Relaxed surfaces of HgSe (C2/c)

Miller indices refer to the conventional cell with roughly a = 6.5 Å, b = 5.5 Å, c = 31.9 Å, beta = 95.0°. A slab's termination, or an adsorbate's site, needn't be the most stable one. Unless it was free, the lattice is the bulk crystal's, which may come from another functional.

A (110) slab (30 Hg and 30 Se atoms), relaxed in r2SCAN+rVV10 with the first 20 atoms held:
60
Lattice="4.1678 0 0 1.2657 31.9966 0 0 0 25.6301" pbc="T T F"
Se 3.033 17.433 11.207
Se 2.307 4.586 11.343
Se 3.003 23.751 11.52
Se 2.313 10.925 11.561
Se 2.911 30.072 11.762
Hg 4.189 2.95 11.927
Hg 0.782 18.944 12.069
Hg 4.203 9.325 12.224
Hg 4.879 25.322 12.272
Hg 3.841 15.707 12.815
Hg 4.474 31.705 12.815
Hg 2.803 6.091 13.358
Hg 3.479 22.088 13.406
Hg 2.733 12.469 13.561
Hg 3.493 28.463 13.704
Se 0.604 1.341 13.868
Se 0.511 7.662 14.11
Se 1.201 20.488 14.069
Se 1.207 26.827 14.287
Se 4.649 13.98 14.423
Se 4.036 17.692 7.017
Se 2.619 4.712 7.123
Se 2.834 11.049 7.312
Se 3.478 23.959 7.279
Se 3.502 30.26 7.656
Hg 0.32 3.367 8.174
Hg 2.136 18.937 8.199
Hg 0.764 9.751 8.294
Hg 1.291 25.204 8.377
Hg 5.245 31.734 8.663
Hg 4.466 15.969 8.752
Hg 3 6.28 9.086
Hg 3.763 22.296 9.188
Hg 3.153 12.573 9.326
Hg 4.085 28.643 9.512
Se 1.184 1.562 9.714
Se 0.763 7.797 9.925
Se 1.547 20.691 9.908
Se 0.907 14.085 10.238
Se 1.723 26.949 10.167
Se 2.607 17.328 15.392
Se 1.791 4.464 15.463
Se 1.967 10.722 15.722
Se 2.752 23.616 15.705
Se 2.33 29.851 15.916
Hg 3.597 2.771 16.118
Hg 4.529 18.84 16.305
Hg 3.919 9.117 16.442
Hg 4.682 25.133 16.544
Hg 3.216 15.444 16.878
Hg 3.703 31.676 16.967
Hg 2.223 6.21 17.254
Hg 2.75 21.662 17.336
Hg 1.378 12.476 17.431
Hg 3.195 28.046 17.456
Se 4.18 1.153 17.974
Se 4.848 20.364 18.318
Se 4.204 7.454 18.351
Se 5.063 26.701 18.507
Se 3.646 13.721 18.613

A (10-4) slab (50 Hg and 50 Se atoms), relaxed in r2SCAN+rVV10 with the first 36 atoms held:
100
Lattice="5.5444 0 0 0 39.5072 0 0 0 26.994" pbc="T T F"
Hg 2.868 0.052 11.476
Hg 2.677 19.806 11.476
Se 0.946 17.924 11.631
Se 4.598 37.677 11.631
Hg 2.74 16.101 11.801
Hg 2.805 35.855 11.801
Se 4.555 6.537 12.108
Se 0.99 26.29 12.108
Se 3.762 2.601 12.367
Se 1.783 22.355 12.367
Hg 5.512 12.791 12.674
Hg 0.032 32.544 12.674
Se 3.719 10.968 12.844
Se 1.826 30.721 12.844
Hg 5.449 9.086 12.999
Hg 0.096 28.84 12.999
Hg 2.772 5.483 13.497
Se 4.507 15.36 13.497
Hg 2.772 25.236 13.497
Se 1.037 35.113 13.497
Hg 0.096 1.88 13.995
Hg 5.449 21.633 13.995
Se 1.826 -0.002 14.15
Se 3.719 19.752 14.15
Hg 5.512 17.929 14.32
Hg 0.032 37.682 14.32
Se 1.783 8.364 14.627
Se 3.762 28.118 14.627
Se 0.99 4.429 14.886
Se 4.555 24.183 14.886
Hg 2.74 14.618 15.193
Hg 2.805 34.372 15.193
Se 0.946 12.795 15.363
Se 4.598 32.549 15.363
Hg 2.677 10.914 15.518
Hg 2.868 30.667 15.518
Se 4.568 2.692 7
Se 0.977 22.446 7
Hg 4.524 5.134 7.521
Hg 1.021 24.887 7.521
Se 3.664 7.487 7.562
Se 1.88 27.241 7.562
Se 4.303 11.675 8.103
Se 1.241 31.429 8.103
Hg 2.628 2.079 8.399
Hg 2.916 21.832 8.399
Hg 5.2 9.209 8.695
Hg 0.344 28.962 8.695
Se 3.563 15.808 8.961
Se 1.982 35.562 8.961
Se 1.454 4.713 9.255
Hg 5.208 13.855 9.338
Se 4.091 24.467 9.255
Hg 0.336 33.609 9.338
Hg 4.541 18.035 9.358
Hg 1.004 37.789 9.358
Se 0.95 0.781 9.805
Se 4.594 20.534 9.805
Hg 2.847 6.816 10.118
Hg 2.754 11.172 10.071
Hg 2.698 26.569 10.118
Hg 2.79 30.926 10.071
Se 1.358 9.047 10.592
Se 4.187 28.8 10.592
Hg 5.389 3.796 10.9
Se 1.666 13.554 10.948
Hg 0.156 23.55 10.9
Se 3.879 33.308 10.948
Se 1.666 17.165 16.046
Se 3.879 36.919 16.046
Hg 0.156 7.17 16.094
Hg 5.389 26.923 16.094
Se 4.187 1.919 16.402
Se 1.358 21.673 16.402
Hg 2.698 4.15 16.876
Hg 2.754 19.547 16.923
Hg 2.847 23.904 16.876
Hg 2.79 39.301 16.923
Se 4.594 10.185 17.189
Se 0.95 29.939 17.189
Hg 4.541 12.684 17.636
Hg 1.004 32.438 17.636
Se 4.091 6.253 17.739
Hg 5.208 16.864 17.656
Se 1.454 26.006 17.739
Hg 0.336 36.618 17.656
Se 3.563 14.911 18.033
Se 1.982 34.665 18.033
Hg 0.344 1.757 18.299
Hg 5.2 21.511 18.299
Hg 2.916 8.887 18.595
Hg 2.628 28.641 18.595
Se 4.303 19.044 18.891
Se 1.241 38.798 18.891
Se 1.88 3.479 19.432
Se 3.664 23.232 19.432
Hg 1.021 5.832 19.473
Hg 4.524 25.586 19.473
Se 0.977 8.274 19.994
Se 4.568 28.027 19.994

A (31-2) slab (60 Hg and 60 Se atoms), relaxed in r2SCAN+rVV10 with the first 45 atoms held:
120
Lattice="8.8799 0 0 2.0998 32.0592 0 0 0 27.0162" pbc="T T F"
Se 8.488 14.722 11.438
Se 5.169 27.601 11.599
Hg 6.416 13.199 11.727
Se 8.472 8.407 11.799
Hg 3.205 29.234 11.794
Hg 3.458 10.031 12.129
Se 5.166 21.276 12.062
Se 6.952 30.802 12.13
Hg 6.699 0.418 12.161
Se 8.545 2.093 12.193
Hg 6.488 6.833 12.171
Hg 3.308 16.448 12.161
Hg 3.159 22.864 12.194
Hg 9.009 26.062 12.152
Se 1.451 11.619 12.261
Hg 3.412 3.661 12.529
Se 7.025 24.488 12.524
Hg 9.081 19.696 12.596
Se 1.448 5.294 12.723
Se 7.009 18.173 12.884
Se 4.801 14.862 13.376
Se 10.361 27.741 13.537
Se 4.785 8.546 13.737
Hg 2.729 13.339 13.665
Hg 8.397 29.373 13.732
Se 1.479 21.415 14
Hg 3.011 0.557 14.099
Se 4.858 2.233 14.131
Hg 2.801 6.972 14.109
Hg 8.651 10.17 14.067
Hg 8.501 16.587 14.099
Hg 8.352 23.004 14.132
Hg 5.322 26.201 14.09
Se 3.264 30.941 14.068
Se 6.644 11.758 14.199
Hg 8.605 3.801 14.467
Hg 5.394 19.835 14.534
Se 3.338 24.628 14.462
Se 6.641 5.433 14.661
Se 3.322 18.312 14.823
Se 1.114 15.001 15.315
Se 6.674 27.88 15.476
Hg 7.921 13.478 15.603
Se 1.098 8.685 15.675
Hg 4.71 29.512 15.67
Se 9.102 17.455 6.996
Hg 1.893 16.317 8.382
Se 8.774 11.432 8.457
Hg 8.603 19.226 8.66
Se 5.351 24.149 8.749
Se 5.737 17.953 8.835
Se 8.807 4.98 8.868
Hg 1.698 9.857 9
Hg 7.154 25.786 8.994
Se 9.011 27.39 9.216
Hg 1.752 3.427 9.386
Hg 1.375 13.172 9.633
Se 3.371 14.71 9.552
Se 3.339 8.225 9.824
Se 3.442 1.794 10.142
Hg 6.807 22.538 10.075
Se 10.698 30.613 10.116
Hg 1.355 6.663 10.222
Hg 7.099 16.388 10.185
Se 8.924 21.168 10.2
Hg 1.543 0.184 10.28
Se 5.069 11.52 10.338
Hg 7.176 10.159 10.506
Hg 7.784 29.09 10.497
Hg 4.472 19.245 10.64
Se 1.733 24.291 10.595
Hg 3.707 25.795 10.692
Se 5.074 5.192 10.75
Hg 7.148 3.807 10.959
Se 1.972 18.214 11.045
Hg 5.098 10.246 15.938
Se 1.071 2.278 16.022
Hg 4.868 16.742 15.982
Se 6.655 21.568 15.954
Se 8.462 30.865 16.027
Hg 4.691 23.232 16.147
Hg 10.525 26.53 16.134
Hg 7.915 0.747 16.185
Hg 7.857 7.127 16.239
Se 3.037 11.867 16.227
Hg 2.113 20.134 16.338
Se 8.594 24.839 16.445
Hg 4.993 4.1 16.603
Se 2.931 5.605 16.617
Se 8.597 18.58 16.735
Hg 4.543 13.619 17.089
Se 6.365 15.295 17.357
Se 3.107 28.098 17.452
Hg 10.134 23.271 17.567
Hg 4.205 7.497 17.717
Se 6.327 8.882 17.733
Hg 1.201 10.311 17.935
Hg 1.195 16.974 17.917
Se 6.386 2.548 17.999
Se 4.799 31.305 17.97
Se 8.154 12.028 18.123
Hg 6.711 26.582 18.072
Hg 10.212 29.825 18.079
Hg 4.327 1.165 18.22
Se 3.008 21.643 18.179
Hg 1.039 3.842 18.284
Se 4.734 24.972 18.349
Hg 8.096 20.368 18.416
Se 8.052 5.608 18.626
Hg 0.94 13.724 18.732
Hg 6.575 29.802 18.799
Se 2.634 15.45 19.224
Hg 0.867 7.252 19.269
Hg 6.325 23.369 19.313
Se 8.188 28.08 19.481
Se 2.625 8.945 19.613
Hg 0.621 0.911 19.875
Se 9.603 31.557 19.863
Se 2.467 2.58 20.011
Se 8.066 21.952 20.289
